Relaxed structures from a DFT study of interstitial H in BeO (P63mc)

They can include metastable forms and reference structures, such as a clean host or a free molecule. Learned potentials proposed many of the starting structures, and made any amorphous part.

A periodic cell (Be112HO112, charge +1), relaxed in HSE06:
225
Lattice="-1.3421 -11.6232 4.3575 -9.3949 -6.9739 -4.3575 9.3949 2.3246 -8.7149" pbc="T T T"
O 0 -7.76 -11.394
O -1.352 -5.418 -11.393
O 1.351 -5.417 -11.393
O 2.682 -3.098 -11.424
Be 0 -6.2 -10.862
Be 1.344 -3.863 -10.873
O -1.343 -13.18 -9.247
O -0.003 -10.851 -9.246
O -1.344 -8.527 -9.237
O 1.344 -8.526 -9.238
O -2.687 -6.201 -9.239
O 0 -6.2 -9.235
O 2.687 -6.2 -9.238
O 1.341 -3.87 -9.234
O 4.027 -3.872 -9.248
O 5.375 -1.546 -9.25
Be -1.343 -14.721 -8.707
Be -0.002 -12.399 -8.713
Be -1.343 -10.078 -8.709
Be 1.336 -10.077 -8.71
Be -2.682 -7.751 -8.707
Be 0 -7.754 -8.705
Be 2.683 -7.749 -8.707
Be -1.345 -5.426 -8.709
Be 1.344 -5.426 -8.709
Be 4.027 -5.419 -8.711
Be 2.689 -3.098 -8.716
Be 5.37 -3.098 -8.715
Be 6.711 -0.775 -8.709
O -1.343 -14.724 -7.062
O -2.684 -12.399 -7.066
O -0.001 -12.399 -7.066
O 2.685 -12.398 -7.069
O -4.028 -10.074 -7.068
O -1.343 -10.076 -7.064
O 1.342 -10.076 -7.066
O 4.03 -10.076 -7.071
O -5.374 -7.751 -7.07
O -2.687 -7.751 -7.065
O 0 -7.751 -7.064
O 2.687 -7.752 -7.065
O 5.372 -7.751 -7.07
O -4.03 -5.425 -7.067
O -1.344 -5.428 -7.069
O 1.343 -5.428 -7.068
O 4.029 -5.425 -7.067
O 6.711 -5.425 -7.069
O 2.69 -3.101 -7.072
O 5.371 -3.099 -7.069
O 8.052 -3.099 -7.068
O 4.031 -0.773 -7.074
O 6.714 -0.773 -7.066
O 0 -3.092 -7.047
Be -1.357 -3.885 -6.553
Be 1.356 -3.885 -6.553
Be 2.701 -1.555 -6.556
Be -2.687 -15.486 -6.516
Be -4.026 -13.17 -6.535
Be -1.342 -13.17 -6.534
Be 1.342 -13.17 -6.535
Be -5.366 -10.849 -6.538
Be -2.685 -10.849 -6.535
Be -0.001 -10.849 -6.535
Be 2.682 -10.849 -6.537
Be -4.026 -8.526 -6.536
Be -1.343 -8.526 -6.534
Be 1.342 -8.526 -6.534
Be 4.026 -8.524 -6.535
Be -5.37 -6.199 -6.536
Be -2.689 -6.204 -6.536
Be 0 -6.204 -6.536
Be 2.688 -6.203 -6.536
Be 5.37 -6.198 -6.535
Be 4.034 -3.877 -6.538
Be 6.711 -3.876 -6.535
Be 5.372 -1.551 -6.537
Be 8.045 -1.558 -6.516
Be 6.7 0.771 -6.517
O -5.369 -15.497 -4.891
O -2.683 -15.493 -4.877
O -6.712 -13.17 -4.892
O -4.027 -13.17 -4.886
O -1.343 -13.172 -4.881
O 1.343 -13.17 -4.886
O 0 -10.85 -4.886
O -5.377 -10.844 -4.893
O -2.688 -10.85 -4.886
O 2.688 -10.848 -4.892
O 5.379 -10.843 -4.891
O -6.722 -8.518 -4.891
O -4.031 -8.524 -4.891
O -1.344 -8.524 -4.89
O 1.343 -8.524 -4.89
O 4.03 -8.526 -4.889
O 6.711 -8.535 -4.89
O -5.372 -6.2 -4.89
O -2.69 -6.204 -4.89
O 0 -6.201 -4.889
O 2.689 -6.204 -4.89
O 5.371 -6.202 -4.889
O -1.357 -3.891 -4.908
O 1.356 -3.891 -4.908
O 4.03 -3.877 -4.891
O 6.712 -3.878 -4.889
O 2.706 -1.553 -4.909
O 5.374 -1.551 -4.89
Be -5.368 -17.045 -4.355
Be -6.71 -14.719 -4.359
Be -4.032 -14.721 -4.359
Be -1.342 -14.719 -4.352
Be -5.373 -12.394 -4.362
Be -2.686 -12.396 -4.361
Be 0.001 -12.396 -4.36
Be 2.689 -12.396 -4.362
Be -6.712 -10.073 -4.352
Be -4.031 -10.072 -4.362
Be -1.343 -10.071 -4.364
Be 1.344 -10.072 -4.362
Be 4.019 -10.072 -4.357
Be -2.686 -7.753 -4.359
Be 0 -7.753 -4.359
Be 2.686 -7.752 -4.358
Be -5.362 -7.747 -4.357
Be 5.364 -7.742 -4.355
Be -4.03 -5.427 -4.357
Be -1.352 -5.446 -4.36
Be 1.351 -5.445 -4.36
Be 4.03 -5.427 -4.357
Be 6.712 -5.425 -4.355
Be 0 -3.22 -4.427
Be 2.698 -3.107 -4.365
Be 5.374 -3.102 -4.357
Be 4.049 -0.772 -4.36
Be 6.644 -10.034 -4.287
Be -7.986 -7.709 -4.286
Be -0.001 -1.549 -3.076
O -0.001 -3.106 -2.766
O 1.347 -0.771 -2.766
O -8.058 -17.049 -2.713
O -6.714 -14.723 -2.712
O -4.033 -14.724 -2.715
O -8.054 -12.397 -2.712
O -5.374 -12.395 -2.717
O -2.68 -12.4 -2.694
O -0.005 -12.401 -2.694
O -6.715 -10.071 -2.709
O -4.031 -10.071 -2.717
O -1.343 -10.068 -2.718
O 1.345 -10.071 -2.717
O 4.028 -10.074 -2.712
O -5.37 -7.748 -2.712
O -2.685 -7.747 -2.712
O 0 -7.746 -2.712
O 2.686 -7.747 -2.712
O 5.37 -7.747 -2.709
O -4.027 -5.423 -2.712
O -1.343 -5.419 -2.713
O 1.342 -5.419 -2.713
O 4.026 -5.423 -2.711
O -2.681 -3.097 -2.718
O 2.679 -3.096 -2.718
Be -8.056 -15.495 -2.179
Be -5.377 -15.5 -2.181
Be -9.397 -13.174 -2.176
Be -6.716 -13.174 -2.181
Be -4.044 -13.178 -2.198
Be -1.343 -13.171 -2.206
Be -8.046 -10.856 -2.159
Be -5.371 -10.847 -2.181
Be -2.688 -10.831 -2.199
Be 0.002 -10.831 -2.199
Be 2.686 -10.846 -2.182
Be -6.701 -8.526 -2.16
Be -4.027 -8.519 -2.181
Be -1.342 -8.516 -2.183
Be 1.344 -8.519 -2.182
Be 4.026 -8.522 -2.178
Be -5.368 -6.197 -2.178
Be -2.687 -6.199 -2.18
Be 0 -6.199 -2.18
Be 2.686 -6.199 -2.18
Be -4.03 -3.876 -2.18
Be -1.35 -3.875 -2.184
Be 1.349 -3.875 -2.184
Be 2.687 -1.555 -2.184
H 0.003 -1.551 -1.292
O -4.049 -13.176 -0.552
O -2.693 -10.827 -0.552
O 0.007 -10.827 -0.552
O -9.396 -17.833 -0.533
O -8.056 -15.499 -0.533
O -5.373 -15.499 -0.534
O -6.718 -13.174 -0.533
O -5.37 -10.847 -0.533
O 2.685 -10.847 -0.533
O -4.029 -8.517 -0.534
O -1.342 -8.519 -0.535
O 1.344 -8.517 -0.534
O -2.684 -6.196 -0.534
O -0.001 -6.196 -0.533
O -1.333 -3.868 -0.534
O 1.332 -3.868 -0.534
O -1.343 -13.172 -0.427
O 0 -1.549 -0.339
Be -2.79 -12.336 -0.07
Be 0.104 -12.337 -0.07
Be -8.049 -17.04 0.002
Be -6.716 -14.724 0
Be -4.041 -14.73 -0.008
Be -5.392 -12.395 -0.002
Be -4.04 -10.055 -0.002
Be -1.343 -10.057 -0.008
Be 1.355 -10.054 -0.003
Be -2.685 -7.744 0
Be 0.001 -7.745 -0.001
Be -1.345 -5.432 0.001
Be 1.344 -5.431 0
Be -0.001 -3.177 0.071
O -2.691 -12.394 1.591
O -1.343 -10.078 1.64
O -0.002 -7.749 1.646
Be -4.031 -13.179 2.174
Be -2.681 -10.841 2.174
Be -0.004 -10.841 2.174
Be -1.343 -8.52 2.179

A periodic cell (Be112HO112, charge -1), relaxed in HSE06:
225
Lattice="-1.3421 -11.6232 4.3575 -9.3949 -6.9739 -4.3575 9.3949 2.3246 -8.7149" pbc="T T T"
O 0.001 -7.749 -11.422
O -1.337 -5.429 -11.398
O 1.342 -5.427 -11.423
O 2.683 -3.104 -11.426
Be 0.003 -6.202 -10.884
Be 1.346 -3.877 -10.887
O 4.024 -3.87 -9.251
O -1.339 -13.167 -9.242
O -0.006 -10.849 -9.25
O -1.338 -8.525 -9.24
O 1.344 -8.526 -9.247
O -2.684 -6.202 -9.236
O 0.004 -6.202 -9.239
O 2.687 -6.201 -9.248
O 1.346 -3.878 -9.242
O 5.364 -1.556 -9.243
Be -1.327 -14.715 -8.699
Be -0.003 -12.398 -8.717
Be -1.343 -10.076 -8.714
Be 1.338 -10.076 -8.718
Be -2.682 -7.751 -8.711
Be 0.008 -7.752 -8.707
Be 2.7 -7.758 -8.687
Be -4.028 -5.425 -8.711
Be -1.339 -5.426 -8.71
Be 1.349 -5.43 -8.708
Be 4.026 -5.42 -8.718
Be 0.002 -3.103 -8.715
Be 2.685 -3.098 -8.714
Be 5.366 -3.098 -8.717
Be 6.711 -0.793 -8.699
Be 8.05 1.55 -8.688
O 3.922 -10.134 -7.164
O 5.368 -7.629 -7.164
O -2.686 -12.399 -7.067
O -0.004 -12.398 -7.068
O 2.667 -12.417 -7.073
O -4.027 -10.075 -7.068
O -1.349 -10.074 -7.068
O 1.317 -10.078 -7.073
O -5.362 -7.75 -7.067
O 2.689 -7.753 -7.061
O -2.683 -7.749 -7.066
O 0.001 -7.75 -7.065
O -4.027 -5.425 -7.066
O -1.341 -5.425 -7.065
O 1.343 -5.426 -7.066
O 4.018 -5.401 -7.073
O 6.717 -5.401 -7.073
O 0.002 -3.105 -7.074
O 2.682 -3.093 -7.069
O 5.366 -3.096 -7.067
O 8.055 -3.097 -7.067
O 4.027 -0.774 -7.066
O -1.329 -14.717 -7.045
O 6.712 -0.79 -7.044
Be 2.66 -10.862 -6.556
Be 5.368 -6.172 -6.557
Be -2.679 -15.496 -6.53
Be -4.027 -13.173 -6.531
Be -1.34 -13.172 -6.532
Be 1.339 -13.179 -6.538
Be -5.369 -10.851 -6.538
Be -2.686 -10.85 -6.538
Be -0.006 -10.847 -6.538
Be 4.206 -8.628 -6.487
Be -4.024 -8.524 -6.536
Be -1.337 -8.524 -6.537
Be 1.368 -8.522 -6.538
Be -5.372 -6.198 -6.535
Be -2.684 -6.198 -6.535
Be 0.005 -6.202 -6.534
Be 2.695 -6.224 -6.538
Be -1.343 -3.873 -6.533
Be 1.345 -3.879 -6.537
Be 4.022 -3.87 -6.537
Be 6.713 -3.87 -6.537
Be 5.368 -1.552 -6.53
Be 8.056 -1.552 -6.529
Be 2.685 -1.547 -6.538
Be 6.711 0.768 -6.529
H 5.368 -9.299 -6.007
O -5.372 -15.499 -4.883
O -2.683 -15.499 -4.883
O -6.713 -13.172 -4.886
O -4.027 -13.171 -4.887
O -1.342 -13.172 -4.886
O 1.34 -13.173 -4.89
O -5.369 -10.848 -4.893
O -2.685 -10.848 -4.893
O -0.003 -10.848 -4.891
O 2.682 -10.848 -4.891
O -6.709 -8.525 -4.892
O -4.026 -8.522 -4.892
O -1.345 -8.523 -4.892
O 1.331 -8.523 -4.883
O -5.366 -6.198 -4.891
O -2.684 -6.196 -4.891
O -0.002 -6.198 -4.887
O 2.679 -6.193 -4.884
O 5.368 -6.199 -4.892
O -1.341 -3.871 -4.89
O 1.346 -3.877 -4.893
O 4.027 -3.874 -4.888
O 6.709 -3.873 -4.888
O 2.691 -1.551 -4.892
O 5.368 -1.551 -4.883
O 5.368 -10.898 -4.803
O 3.982 -8.5 -4.803
O 6.753 -8.5 -4.803
Be -6.716 -14.726 -4.357
Be -4.027 -14.725 -4.357
Be -5.371 -12.398 -4.358
Be -2.684 -12.398 -4.358
Be 0.002 -12.395 -4.36
Be 2.688 -12.395 -4.361
Be -6.713 -10.073 -4.36
Be -4.027 -10.073 -4.361
Be -1.342 -10.072 -4.359
Be 1.345 -10.071 -4.359
Be -8.057 -7.748 -4.36
Be -5.371 -7.747 -4.361
Be -2.683 -7.745 -4.36
Be -0.003 -7.749 -4.357
Be -6.711 -5.427 -4.359
Be -4.025 -5.417 -4.355
Be -1.343 -5.417 -4.354
Be 1.343 -5.424 -4.358
Be 4.026 -5.43 -4.361
Be 6.709 -5.43 -4.361
Be 0.004 -3.101 -4.361
Be 2.686 -3.101 -4.359
Be 5.368 -3.102 -4.357
Be 1.345 -0.778 -4.36
Be 4.027 -0.776 -4.354
Be 4.028 -10.073 -4.33
Be 5.368 -7.753 -4.331
Be 2.667 -7.741 -4.341
O -8.055 -17.05 -2.709
O -6.714 -14.729 -2.717
O -4.027 -14.726 -2.715
O -8.059 -12.397 -2.718
O -5.372 -12.4 -2.721
O -2.682 -12.399 -2.72
O 0.004 -12.394 -2.718
O -6.713 -10.073 -2.718
O -4.027 -10.07 -2.723
O -1.342 -10.071 -2.718
O 1.34 -10.073 -2.708
O 4.021 -10.078 -2.683
O -5.373 -7.745 -2.72
O -2.682 -7.744 -2.72
O -0.006 -7.749 -2.709
O 2.669 -7.743 -2.687
O 5.368 -7.745 -2.684
O -4.026 -5.423 -2.712
O -1.342 -5.422 -2.711
O 1.342 -5.428 -2.709
O 4.026 -5.426 -2.709
O -2.684 -3.093 -2.705
O 0.017 -3.118 -2.716
O 2.689 -3.103 -2.712
O 1.367 -0.781 -2.716
Be -8.06 -15.503 -2.18
Be -5.369 -15.496 -2.175
Be -9.399 -13.178 -2.18
Be -6.72 -13.178 -2.192
Be -4.027 -13.175 -2.184
Be -1.334 -13.177 -2.192
Be -8.052 -10.849 -2.176
Be -5.371 -10.847 -2.185
Be -2.684 -10.847 -2.185
Be -0.003 -10.846 -2.176
Be 2.68 -10.849 -2.17
Be -6.71 -8.526 -2.177
Be -4.027 -8.514 -2.193
Be -1.346 -8.524 -2.176
Be 1.334 -8.524 -2.172
Be 4.019 -8.522 -2.173
Be -5.366 -6.194 -2.181
Be -2.684 -6.192 -2.182
Be -0.005 -6.197 -2.179
Be 2.68 -6.2 -2.174
Be -4.012 -3.853 -2.182
Be -1.357 -3.853 -2.182
Be 1.343 -3.88 -2.18
Be 0.023 -1.564 -2.199
Be 2.69 -1.55 -2.18
O -6.735 -13.187 -0.566
O -4.027 -13.174 -0.557
O -1.319 -13.186 -0.567
O -5.37 -10.848 -0.558
O -2.684 -10.848 -0.558
O -4.027 -8.497 -0.567
O -9.387 -17.824 -0.527
O -8.058 -15.503 -0.535
O -5.37 -15.495 -0.533
O -0.004 -10.851 -0.532
O 2.68 -10.851 -0.524
O -1.347 -8.525 -0.533
O 1.336 -8.528 -0.527
O -2.683 -6.193 -0.535
O -0.001 -6.203 -0.533
O -1.337 -3.882 -0.527
O 1.343 -3.875 -0.534
O 0.001 -1.551 -0.534
Be -6.716 -14.725 -0.004
Be -4.027 -14.705 0.027
Be -5.39 -12.411 -0.035
Be -2.664 -12.41 -0.035
Be -1.359 -10.082 0.027
Be 1.333 -10.078 0.007
Be -4.027 -10.049 -0.035
Be -0.008 -7.754 0.004
Be -2.686 -7.744 -0.004
Be -1.341 -5.423 -0.002
Be 1.338 -5.424 -0.001
Be -0.004 -3.097 -0.002
O -2.58 -12.458 1.551
O -0.002 -7.75 1.647
O -1.348 -10.078 1.653
Be -4.027 -12.966 2.228
Be -2.865 -10.953 2.228
Be -0.027 -10.848 2.176
Be -1.354 -8.548 2.176

A periodic cell (Be112HO112, charge +1), relaxed in DD-r2SCAN (33.8% exact exchange):
225
Lattice="-1.3347 -11.5586 4.3327 -9.3427 -6.9352 -4.3327 9.3427 2.3117 -8.6653" pbc="T T T"
O 2.667 -3.081 -11.359
O -0.001 -7.717 -11.33
O -1.344 -5.388 -11.329
O 1.343 -5.387 -11.329
Be -0.001 -6.165 -10.801
Be 1.336 -3.841 -10.812
O -1.335 -13.107 -9.195
O -0.003 -10.79 -9.193
O -1.337 -8.48 -9.185
O 1.336 -8.479 -9.185
O -2.673 -6.166 -9.186
O -0.001 -6.166 -9.183
O 2.672 -6.165 -9.186
O 4.004 -3.85 -9.196
O 1.333 -3.848 -9.182
O 5.345 -1.538 -9.197
Be -1.335 -14.64 -8.658
Be -0.003 -12.33 -8.664
Be -1.336 -10.022 -8.66
Be 1.329 -10.021 -8.66
Be -2.668 -7.708 -8.658
Be -0.001 -7.711 -8.656
Be 2.668 -7.706 -8.658
Be -1.338 -5.396 -8.66
Be 1.337 -5.396 -8.66
Be 4.004 -5.389 -8.662
Be 2.674 -3.081 -8.667
Be 5.339 -3.081 -8.666
Be 6.673 -0.771 -8.66
O -1.335 -14.643 -7.022
O -2.669 -12.33 -7.026
O -0.002 -12.331 -7.026
O 2.669 -12.33 -7.029
O -4.006 -10.018 -7.028
O -1.336 -10.02 -7.024
O 1.334 -10.02 -7.026
O 4.008 -10.02 -7.031
O -5.344 -7.708 -7.031
O -2.672 -7.708 -7.025
O 0 -7.708 -7.024
O 2.672 -7.709 -7.025
O 5.342 -7.709 -7.03
O -4.008 -5.395 -7.028
O -1.337 -5.398 -7.029
O 1.336 -5.398 -7.029
O 4.006 -5.395 -7.027
O 6.674 -5.395 -7.029
O -0.001 -3.075 -7.007
O 2.674 -3.084 -7.032
O 5.341 -3.082 -7.03
O 8.007 -3.082 -7.029
O 4.008 -0.769 -7.034
O 6.677 -0.769 -7.026
Be -2.672 -15.4 -6.479
Be -4.004 -13.097 -6.498
Be -1.335 -13.097 -6.497
Be 1.334 -13.097 -6.498
Be -5.337 -10.789 -6.502
Be -2.67 -10.789 -6.498
Be -0.001 -10.789 -6.498
Be 2.667 -10.789 -6.5
Be -4.004 -8.479 -6.499
Be -1.336 -8.479 -6.498
Be 1.334 -8.479 -6.497
Be 4.004 -8.477 -6.498
Be -5.341 -6.165 -6.499
Be -2.674 -6.169 -6.5
Be -0.001 -6.17 -6.5
Be 2.673 -6.169 -6.499
Be 5.34 -6.164 -6.498
Be -1.35 -3.863 -6.516
Be 1.348 -3.863 -6.516
Be 4.011 -3.856 -6.501
Be 6.673 -3.855 -6.498
Be 2.685 -1.546 -6.519
Be 5.342 -1.543 -6.5
Be 8 -1.549 -6.479
Be 6.663 0.767 -6.481
O -5.34 -15.411 -4.863
O -6.675 -13.097 -4.865
O -4.005 -13.096 -4.859
O -1.335 -13.099 -4.853
O 1.335 -13.097 -4.859
O -5.347 -10.784 -4.865
O -2.673 -10.79 -4.859
O 0 -10.79 -4.858
O 2.672 -10.788 -4.865
O 5.349 -10.783 -4.864
O -6.686 -8.47 -4.864
O -4.009 -8.477 -4.864
O -1.336 -8.477 -4.862
O 1.335 -8.477 -4.862
O 4.007 -8.479 -4.862
O 6.674 -8.488 -4.862
O -5.343 -6.166 -4.862
O -2.675 -6.17 -4.863
O -0.001 -6.166 -4.862
O 2.674 -6.17 -4.862
O 5.341 -6.167 -4.862
O -1.35 -3.869 -4.88
O 1.348 -3.869 -4.88
O 4.008 -3.855 -4.863
O 6.674 -3.856 -4.861
O 2.69 -1.544 -4.882
O 5.344 -1.543 -4.863
O -2.669 -15.407 -4.849
Be -0.001 -3.203 -4.402
Be -5.339 -16.95 -4.33
Be -6.673 -14.637 -4.334
Be -4.01 -14.639 -4.335
Be -1.335 -14.638 -4.327
Be -5.343 -12.326 -4.337
Be -2.672 -12.328 -4.336
Be 0.001 -12.328 -4.335
Be 2.673 -12.327 -4.337
Be -6.675 -10.017 -4.328
Be -4.009 -10.016 -4.337
Be -1.336 -10.015 -4.339
Be 1.336 -10.016 -4.338
Be 3.997 -10.016 -4.333
Be 6.607 -9.979 -4.263
Be -7.943 -7.667 -4.263
Be -5.332 -7.704 -4.333
Be -2.672 -7.71 -4.334
Be 0 -7.71 -4.334
Be 2.67 -7.709 -4.333
Be 5.334 -7.699 -4.331
Be -4.008 -5.397 -4.333
Be -1.345 -5.415 -4.335
Be 1.343 -5.415 -4.335
Be 4.007 -5.397 -4.333
Be 6.674 -5.395 -4.331
Be 2.683 -3.09 -4.341
Be 5.344 -3.085 -4.333
Be 4.026 -0.768 -4.335
Be -0.001 -1.541 -3.059
O -0.001 -3.088 -2.751
O 1.339 -0.767 -2.751
O -8.013 -16.955 -2.698
O -6.677 -14.641 -2.697
O -4.011 -14.642 -2.7
O -8.01 -12.328 -2.697
O -5.344 -12.326 -2.701
O -2.666 -12.332 -2.679
O -0.005 -12.332 -2.679
O -6.678 -10.015 -2.694
O -4.009 -10.015 -2.701
O -1.336 -10.012 -2.702
O 1.338 -10.015 -2.701
O 4.005 -10.018 -2.696
O -5.341 -7.705 -2.697
O -2.671 -7.704 -2.697
O 0 -7.703 -2.697
O 2.67 -7.704 -2.697
O 5.34 -7.705 -2.694
O -4.005 -5.393 -2.697
O -1.335 -5.389 -2.698
O 1.334 -5.389 -2.698
O 4.004 -5.393 -2.696
O -2.666 -3.08 -2.703
O 2.664 -3.079 -2.703
Be -8.011 -15.409 -2.167
Be -5.347 -15.414 -2.169
Be -9.345 -13.101 -2.164
Be -6.679 -13.101 -2.168
Be -4.022 -13.105 -2.186
Be -1.335 -13.098 -2.191
Be -5.342 -10.787 -2.169
Be -2.673 -10.77 -2.187
Be 0.002 -10.77 -2.187
Be 2.67 -10.786 -2.17
Be -4.005 -8.472 -2.169
Be -1.335 -8.469 -2.171
Be 1.336 -8.472 -2.17
Be 4.003 -8.475 -2.166
Be -5.339 -6.163 -2.166
Be -2.672 -6.164 -2.168
Be 0 -6.165 -2.168
Be 2.671 -6.165 -2.168
Be -4.008 -3.854 -2.168
Be -1.342 -3.853 -2.171
Be 1.341 -3.853 -2.172
Be 2.672 -1.547 -2.171
Be -8.002 -10.796 -2.147
Be -6.664 -8.479 -2.148
H 0.001 -1.541 -1.283
O -9.345 -17.734 -0.53
O -8.012 -15.413 -0.53
O -5.344 -15.413 -0.531
O -6.681 -13.101 -0.531
O -4.027 -13.103 -0.549
O -5.34 -10.787 -0.53
O -2.678 -10.767 -0.549
O 0.007 -10.767 -0.549
O 2.67 -10.787 -0.531
O -4.007 -8.47 -0.531
O -1.335 -8.472 -0.532
O 1.336 -8.47 -0.532
O -2.669 -6.162 -0.531
O -0.001 -6.162 -0.531
O -1.325 -3.846 -0.531
O 1.324 -3.846 -0.531
O -1.336 -13.099 -0.425
O 0 -1.541 -0.339
Be -2.775 -12.268 -0.07
Be 0.104 -12.268 -0.07
Be -8.005 -16.946 0.002
Be -6.679 -14.642 0
Be -4.019 -14.649 -0.008
Be -5.363 -12.327 -0.002
Be -4.018 -9.999 -0.002
Be -1.336 -10.001 -0.008
Be 1.347 -9.999 -0.003
Be -2.671 -7.701 -0.001
Be 0 -7.702 -0.001
Be -1.338 -5.401 0.001
Be 1.336 -5.401 0
Be -0.001 -3.159 0.069
O -2.675 -12.326 1.581
O -1.335 -10.022 1.63
O -0.002 -7.706 1.636
Be -4.008 -13.106 2.161
Be -2.666 -10.782 2.162
Be -0.005 -10.782 2.162
Be -1.335 -8.473 2.166
